Relaxed crystal structures

Mn6Ga29 (P-1), relaxed in r2SCAN:
{"group": "P-1", "cell": {"a": 6.241, "b": 9.999, "c": 18.687, "alpha": 90.68, "beta": 91.03, "gamma": 90.56}, "sites": [["Mn", "2i", 0.0018, 0.3361, 0.335], ["Mn", "2i", 0.0052, 0.6546, 0.0033], ["Mn", "2i", 0.0103, 0.3515, 0.6734], ["Mn", "2i", 0.4834, 0.1532, 0.8281], ["Mn", "2i", 0.497, 0.8452, 0.4948], ["Mn", "2i", 0.499, 0.1585, 0.1644], ["Ga", "2i", 0.0129, 0.0708, 0.3401], ["Ga", "2i", 0.0353, 0.4994, 0.5634], ["Ga", "2i", 0.0542, 0.5025, 0.8967], ["Ga", "2i", 0.064, 0.4883, 0.228], ["Ga", "2i", 0.0538, 0.8958, 0.0247], ["Ga", "2i", 0.1378, 0.1409, 0.7276], ["Ga", "2i", 0.1881, 0.0021, 0.5207], ["Ga", "2i", 0.1865, 0.9941, 0.8534], ["Ga", "2i", 0.192, 0.9943, 0.1791], ["Ga", "2i", 0.218, 0.7809, 0.4043], ["Ga", "2i", 0.2416, 0.2417, 0.079], ["Ga", "2i", 0.2461, 0.7504, 0.7522], ["Ga", "2i", 0.2532, 0.2565, 0.4234], ["Ga", "2i", 0.2485, 0.7582, 0.5825], ["Ga", "2i", 0.2469, 0.2451, 0.5898], ["Ga", "2i", 0.248, 0.2447, 0.2498], ["Ga", "2i", 0.2581, 0.2561, 0.9156], ["Ga", "2i", 0.2629, 0.7438, 0.2506], ["Ga", "2i", 0.2523, 0.7446, 0.9173], ["Ga", "2i", 0.2814, 0.7175, 0.0951], ["Ga", "2i", 0.3083, 0.4985, 0.3515], ["Ga", "2i", 0.317, 0.5182, 0.6754], ["Ga", "2i", 0.3178, 0.4921, 0.0225], ["Ga", "2i", 0.3211, 0.3618, 0.7821], ["Ga", "2i", 0.4258, 0.011, 0.396], ["Ga", "2i", 0.4419, 0.6057, 0.4792], ["Ga", "2i", 0.447, 0.9951, 0.0622], ["Ga", "2i", 0.464, 0.9859, 0.727], ["Ga", "2i", 0.4749, 0.4272, 0.1635]]}

HfMn2Ga5 (I4/mmm), relaxed in r2SCAN:
{"group": "I4/mmm", "cell": {"a": 3.941, "c": 15.738}, "sites": [["Hf", "2a", 0, 0, 0], ["Mn", "4e", 0, 0, 0.2424], ["Ga", "2b", 0, 0, 0.5], ["Ga", "8g", 0, 0.5, 0.1367]]}

MnFe2Ga3 (Cmmm), no spin, relaxed in r2SCAN:
{"group": "Cmmm", "cell": {"a": 4.075, "b": 12.224, "c": 2.839}, "sites": [["Mn", "2a", 0, 0, 0], ["Fe", "4i", 0, 0.3356, 0], ["Ga", "2c", 0.5, 0, 0.5], ["Ga", "4j", 0, 0.1699, 0.5]]}

TiMnGa2 (P4/mmm), relaxed in r2SCAN:
{"group": "P4/mmm", "cell": {"a": 3.909, "c": 3.9}, "sites": [["Ti", "1a", 0, 0, 0], ["Mn", "1c", 0.5, 0.5, 0], ["Ga", "2e", 0, 0.5, 0.5]]}

TiMnGa2 (I4/mmm), relaxed in r2SCAN:
{"group": "I4/mmm", "cell": {"a": 4.531, "c": 5.8}, "sites": [["Ti", "2a", 0, 0, 0], ["Mn", "2b", 0, 0, 0.5], ["Ga", "4d", 0, 0.5, 0.25]]}

MnFe2Ga3 (P4/mmm), relaxed in r2SCAN:
{"group": "P4/mmm", "cell": {"a": 2.657, "c": 11.26}, "sites": [["Mn", "1a", 0, 0, 0], ["Fe", "2g", 0, 0, 0.334], ["Ga", "2h", 0.5, 0.5, 0.168], ["Ga", "1d", 0.5, 0.5, 0.5]]}
